Relaxed structures from a DFT study of the reaction C3H8(g) → CH(CH3)2* + H* (dissociative adsorption) at two neighbouring atoms of a step's edge (bare Si and bare Si) on otherwise H-covered 4H-SiC(000-1) with bilayer steps

They can include metastable forms and reference structures, such as a clean host or a free molecule. Learned potentials proposed many of the starting structures, and made any amorphous part.

A slab (C83H78Si80, net moment 2 μB), relaxed in r2SCAN+rVV10 with the first 96 atoms held:
241
Lattice="12.2996 0 0 0 21.3035 0 0 0 22.5" pbc="T T F"
H 0 0 6
H 3.075 0 6
H 6.15 0 6
H 9.225 0 6
H 1.537 2.663 6
H 4.612 2.663 6
H 7.687 2.663 6
H 10.762 2.663 6
H 0 5.326 6
H 3.075 5.326 6
H 6.15 5.326 6
H 9.225 5.326 6
H 1.537 7.989 6
H 4.612 7.989 6
H 7.687 7.989 6
H 10.762 7.989 6
H 0 10.652 6
H 3.075 10.652 6
H 6.15 10.652 6
H 9.225 10.652 6
H 1.537 13.315 6
H 4.612 13.315 6
H 7.687 13.315 6
H 10.762 13.315 6
H 0 15.978 6
H 3.075 15.978 6
H 6.15 15.978 6
H 9.225 15.978 6
H 1.537 18.641 6
H 4.612 18.641 6
H 7.687 18.641 6
H 10.762 18.641 6
Si 0 0 7.49
Si 3.075 0 7.49
Si 6.15 0 7.49
Si 9.225 0 7.49
Si 1.537 2.663 7.49
Si 4.612 2.663 7.49
Si 7.687 2.663 7.49
Si 10.762 2.663 7.49
Si 0 5.326 7.49
Si 3.075 5.326 7.49
Si 6.15 5.326 7.49
Si 9.225 5.326 7.49
Si 1.537 7.989 7.49
Si 4.612 7.989 7.49
Si 7.687 7.989 7.49
Si 10.762 7.989 7.49
Si 0 10.652 7.49
Si 3.075 10.652 7.49
Si 6.15 10.652 7.49
Si 9.225 10.652 7.49
Si 1.537 13.315 7.49
Si 4.612 13.315 7.49
Si 7.687 13.315 7.49
Si 10.762 13.315 7.49
Si 0 15.978 7.49
Si 3.075 15.978 7.49
Si 6.15 15.978 7.49
Si 9.225 15.978 7.49
Si 1.537 18.641 7.49
Si 4.612 18.641 7.49
Si 7.687 18.641 7.49
Si 10.762 18.641 7.49
C 0 1.775 8.117
C 3.075 1.775 8.117
C 6.15 1.775 8.117
C 9.225 1.775 8.117
C 1.537 4.438 8.117
C 4.612 4.438 8.117
C 7.687 4.438 8.117
C 10.762 4.438 8.117
C 0 7.101 8.117
C 3.075 7.101 8.117
C 6.15 7.101 8.117
C 9.225 7.101 8.117
C 1.537 9.764 8.117
C 4.612 9.764 8.117
C 7.687 9.764 8.117
C 10.762 9.764 8.117
C 0 12.427 8.117
C 3.075 12.427 8.117
C 6.15 12.427 8.117
C 9.225 12.427 8.117
C 1.537 15.09 8.117
C 4.612 15.09 8.117
C 7.687 15.09 8.117
C 10.762 15.09 8.117
C 0 17.753 8.117
C 3.075 17.753 8.117
C 6.15 17.753 8.117
C 9.225 17.753 8.117
C 1.537 20.416 8.117
C 4.612 20.416 8.117
C 7.687 20.416 8.117
C 10.762 20.416 8.117
Si 0 1.78 10.003
Si 3.075 1.779 10.001
Si 6.15 1.78 10.003
Si 9.225 1.779 10.002
Si 1.537 4.442 9.999
Si 4.613 4.442 10
Si 7.687 4.442 9.999
Si 10.762 4.441 9.999
Si 0 7.103 9.999
Si 3.075 7.105 10.001
Si 6.149 7.105 10
Si 9.224 7.103 10
Si 1.535 9.762 9.998
Si 4.612 9.765 9.997
Si 7.689 9.762 9.999
Si 10.762 9.76 10
Si 0 12.421 9.999
Si 3.074 12.421 9.999
Si 6.15 12.421 9.999
Si 9.225 12.421 9.999
Si 1.537 15.088 10.008
Si 4.612 15.088 10.008
Si 7.687 15.088 10.008
Si 10.762 15.088 10.008
Si 0 17.746 10.014
Si 3.075 17.746 10.014
Si 6.15 17.746 10.014
Si 9.225 17.746 10.014
Si 1.538 20.422 9.986
Si 4.612 20.423 9.986
Si 7.687 20.422 9.986
Si 10.762 20.422 9.986
C 1.538 0.889 10.591
C 4.612 0.889 10.591
C 7.687 0.889 10.591
C 10.762 0.889 10.591
C 0 3.555 10.592
C 3.075 3.555 10.587
C 6.15 3.555 10.591
C 9.225 3.555 10.591
C 1.537 6.218 10.582
C 4.613 6.219 10.585
C 7.686 6.217 10.584
C 10.762 6.216 10.582
C 0 8.873 10.632
C 3.075 8.882 10.622
C 6.149 8.881 10.623
C 9.225 8.873 10.632
C 1.537 11.532 10.632
C 4.612 11.533 10.633
C 7.688 11.532 10.632
C 10.762 11.532 10.631
C 0 14.194 10.629
C 3.075 14.193 10.629
C 6.15 14.193 10.629
C 9.225 14.194 10.629
C 0 19.537 10.567
C 3.075 19.536 10.568
C 6.15 19.536 10.567
C 9.225 19.537 10.567
C 1.537 16.865 10.664
C 4.612 16.865 10.664
C 7.687 16.865 10.664
C 10.762 16.866 10.664
H 1.538 0.884 11.693
H 4.612 0.884 11.693
H 7.687 0.884 11.692
H 10.762 0.884 11.692
H 0.001 3.559 11.693
H 3.074 3.56 11.686
H 6.153 3.56 11.692
H 9.225 3.559 11.693
H 1.534 6.21 11.683
H 4.619 6.218 11.687
H 7.678 6.209 11.685
H 10.763 6.199 11.682
H 0 19.584 11.661
H 3.075 19.584 11.661
H 6.15 19.584 11.661
H 9.225 19.584 11.661
Si 3.074 8.866 12.503
Si 6.151 8.865 12.504
Si 9.229 8.862 12.513
Si 12.296 8.862 12.513
Si 1.538 11.512 12.521
Si 4.613 11.514 12.52
Si 7.687 11.512 12.52
Si 10.762 11.514 12.521
Si 0 14.171 12.517
Si 3.075 14.17 12.517
Si 6.15 14.17 12.517
Si 9.225 14.171 12.517
Si 1.538 16.84 12.565
Si 4.612 16.84 12.565
Si 7.687 16.84 12.564
Si 10.762 16.841 12.564
H 9.237 7.46 13.036
H 12.291 7.459 13.037
C 1.532 9.727 13.127
C 4.612 9.727 13.133
C 7.693 9.726 13.127
C 10.763 9.734 13.121
C 0 12.396 13.118
C 3.074 12.393 13.119
C 6.151 12.393 13.119
C 9.225 12.395 13.118
C 1.538 15.047 13.115
C 4.612 15.046 13.115
C 7.687 15.047 13.115
C 10.762 15.048 13.115
H 2.969 5.498 13.282
C 0 17.598 13.314
C 3.075 17.597 13.314
C 6.15 17.597 13.314
C 9.225 17.598 13.314
H 0.001 18.688 13.302
H 3.076 18.688 13.302
H 6.149 18.688 13.302
H 9.224 18.688 13.302
H 4.48 3.478 13.516
H 1.896 3.23 13.601
H 5.231 4.955 14.129
C 3.058 4.955 14.228
H 1.533 9.73 14.225
H 4.612 9.728 14.23
H 7.692 9.73 14.225
H 10.763 9.735 14.22
H 0 12.404 14.218
H 3.075 12.404 14.22
H 6.15 12.404 14.22
H 9.225 12.403 14.218
H 1.538 15.036 14.216
H 4.612 15.035 14.216
H 7.687 15.036 14.216
H 10.762 15.036 14.216
C 4.408 4.253 14.285
H 0.928 4.521 14.319
C 1.884 3.997 14.382
H 0 17.297 14.37
H 3.075 17.296 14.37
H 6.15 17.296 14.37
H 9.225 17.297 14.37
H 3.011 5.721 15.009
H 1.921 3.48 15.345
H 4.559 3.766 15.253

A slab (C83H78Si80, net moment 2 μB), relaxed in r2SCAN+rVV10 with the first 96 atoms held:
241
Lattice="12.2996 0 0 0 21.3035 0 0 0 22.5" pbc="T T F"
H 0 0 6
H 3.075 0 6
H 6.15 0 6
H 9.225 0 6
H 1.537 2.663 6
H 4.612 2.663 6
H 7.687 2.663 6
H 10.762 2.663 6
H 0 5.326 6
H 3.075 5.326 6
H 6.15 5.326 6
H 9.225 5.326 6
H 1.537 7.989 6
H 4.612 7.989 6
H 7.687 7.989 6
H 10.762 7.989 6
H 0 10.652 6
H 3.075 10.652 6
H 6.15 10.652 6
H 9.225 10.652 6
H 1.537 13.315 6
H 4.612 13.315 6
H 7.687 13.315 6
H 10.762 13.315 6
H 0 15.978 6
H 3.075 15.978 6
H 6.15 15.978 6
H 9.225 15.978 6
H 1.537 18.641 6
H 4.612 18.641 6
H 7.687 18.641 6
H 10.762 18.641 6
Si 0 0 7.49
Si 3.075 0 7.49
Si 6.15 0 7.49
Si 9.225 0 7.49
Si 1.537 2.663 7.49
Si 4.612 2.663 7.49
Si 7.687 2.663 7.49
Si 10.762 2.663 7.49
Si 0 5.326 7.49
Si 3.075 5.326 7.49
Si 6.15 5.326 7.49
Si 9.225 5.326 7.49
Si 1.537 7.989 7.49
Si 4.612 7.989 7.49
Si 7.687 7.989 7.49
Si 10.762 7.989 7.49
Si 0 10.652 7.49
Si 3.075 10.652 7.49
Si 6.15 10.652 7.49
Si 9.225 10.652 7.49
Si 1.537 13.315 7.49
Si 4.612 13.315 7.49
Si 7.687 13.315 7.49
Si 10.762 13.315 7.49
Si 0 15.978 7.49
Si 3.075 15.978 7.49
Si 6.15 15.978 7.49
Si 9.225 15.978 7.49
Si 1.537 18.641 7.49
Si 4.612 18.641 7.49
Si 7.687 18.641 7.49
Si 10.762 18.641 7.49
C 0 1.775 8.117
C 3.075 1.775 8.117
C 6.15 1.775 8.117
C 9.225 1.775 8.117
C 1.537 4.438 8.117
C 4.612 4.438 8.117
C 7.687 4.438 8.117
C 10.762 4.438 8.117
C 0 7.101 8.117
C 3.075 7.101 8.117
C 6.15 7.101 8.117
C 9.225 7.101 8.117
C 1.537 9.764 8.117
C 4.612 9.764 8.117
C 7.687 9.764 8.117
C 10.762 9.764 8.117
C 0 12.427 8.117
C 3.075 12.427 8.117
C 6.15 12.427 8.117
C 9.225 12.427 8.117
C 1.537 15.09 8.117
C 4.612 15.09 8.117
C 7.687 15.09 8.117
C 10.762 15.09 8.117
C 0 17.753 8.117
C 3.075 17.753 8.117
C 6.15 17.753 8.117
C 9.225 17.753 8.117
C 1.537 20.416 8.117
C 4.612 20.416 8.117
C 7.687 20.416 8.117
C 10.762 20.416 8.117
Si 0 1.78 10.002
Si 3.075 1.78 10.002
Si 6.149 1.78 10.003
Si 9.225 1.78 10.002
Si 1.538 4.442 10
Si 4.612 4.442 10.001
Si 7.686 4.442 10
Si 10.762 4.441 9.998
Si 0 7.103 9.999
Si 3.075 7.105 10
Si 6.15 7.105 10
Si 9.224 7.103 10
Si 1.535 9.763 9.997
Si 4.613 9.765 9.996
Si 7.689 9.762 9.999
Si 10.762 9.76 10
Si -0.001 12.421 9.999
Si 3.074 12.42 9.999
Si 6.151 12.421 9.999
Si 9.225 12.421 9.999
Si 1.537 15.088 10.008
Si 4.612 15.087 10.008
Si 7.687 15.088 10.008
Si 10.762 15.088 10.008
Si 0 17.746 10.014
Si 3.075 17.746 10.014
Si 6.15 17.746 10.014
Si 9.225 17.746 10.014
Si 1.538 20.423 9.986
Si 4.612 20.422 9.986
Si 7.687 20.422 9.986
Si 10.762 20.422 9.986
C 1.538 0.889 10.591
C 4.612 0.889 10.59
C 7.687 0.889 10.591
C 10.762 0.889 10.591
C 0 3.555 10.592
C 3.075 3.554 10.591
C 6.149 3.555 10.593
C 9.224 3.555 10.591
C 1.538 6.219 10.582
C 4.612 6.219 10.583
C 7.686 6.218 10.584
C 10.762 6.216 10.582
C 0 8.874 10.631
C 3.075 8.883 10.619
C 6.149 8.881 10.623
C 9.225 8.873 10.632
C 1.537 11.532 10.632
C 4.612 11.533 10.633
C 7.688 11.532 10.632
C 10.762 11.532 10.631
C 0 14.193 10.629
C 3.075 14.193 10.629
C 6.15 14.193 10.629
C 9.225 14.193 10.629
C 0 19.536 10.567
C 3.075 19.536 10.568
C 6.15 19.536 10.567
C 9.225 19.536 10.567
C 1.537 16.865 10.664
C 4.612 16.865 10.664
C 7.687 16.865 10.664
C 10.762 16.865 10.664
H 1.539 0.887 11.693
H 4.612 0.883 11.692
H 7.687 0.883 11.692
H 10.762 0.884 11.692
H 0 3.558 11.693
H 3.073 3.554 11.692
H 6.146 3.559 11.694
H 9.225 3.559 11.693
H 1.541 6.213 11.683
H 4.618 6.222 11.686
H 7.678 6.21 11.685
H 10.762 6.199 11.682
H 0 19.584 11.661
H 3.075 19.584 11.661
H 6.15 19.583 11.661
H 9.225 19.584 11.661
Si 3.075 8.866 12.497
Si 6.15 8.867 12.504
Si 9.229 8.861 12.513
Si 12.295 8.861 12.511
Si 1.538 11.51 12.521
Si 4.612 11.513 12.521
Si 7.687 11.511 12.521
Si 10.762 11.513 12.521
Si 0 14.17 12.517
Si 3.074 14.169 12.517
Si 6.15 14.169 12.517
Si 9.224 14.171 12.517
Si 1.538 16.84 12.565
Si 4.612 16.839 12.565
Si 7.687 16.84 12.565
Si 10.762 16.84 12.565
H 9.238 7.46 13.036
H 12.285 7.457 13.03
C 1.532 9.723 13.127
C 4.611 9.726 13.133
C 7.693 9.726 13.127
C 10.762 9.734 13.121
C 0 12.394 13.118
C 3.074 12.392 13.12
C 6.151 12.392 13.119
C 9.225 12.395 13.118
C 1.538 15.046 13.115
C 4.612 15.045 13.115
C 7.687 15.046 13.115
C 10.762 15.047 13.115
C 0 17.597 13.314
C 3.075 17.596 13.314
C 6.149 17.596 13.314
C 9.225 17.597 13.314
H 0.001 18.688 13.302
H 3.076 18.687 13.302
H 6.148 18.687 13.302
H 9.224 18.687 13.302
H 3.017 5.302 13.355
H 1.436 4.705 13.865
C 2.42 5.017 14.225
H 1.537 9.726 14.226
H 4.608 9.725 14.231
H 7.692 9.729 14.226
H 10.763 9.734 14.22
H 0 12.403 14.219
H 3.075 12.403 14.22
H 6.15 12.403 14.22
H 9.225 12.403 14.219
H 1.537 15.035 14.216
H 4.612 15.034 14.216
H 7.687 15.035 14.216
H 10.762 15.036 14.216
H 0 17.296 14.37
H 3.075 17.295 14.371
H 6.15 17.296 14.37
H 9.225 17.296 14.37
H 2.901 4.151 14.688
H 1.806 7.014 14.707
H 4.312 6.946 14.821
C 2.322 6.183 15.199
C 3.693 6.648 15.672
H 1.705 5.901 16.058
H 4.22 5.849 16.201
H 3.62 7.502 16.349
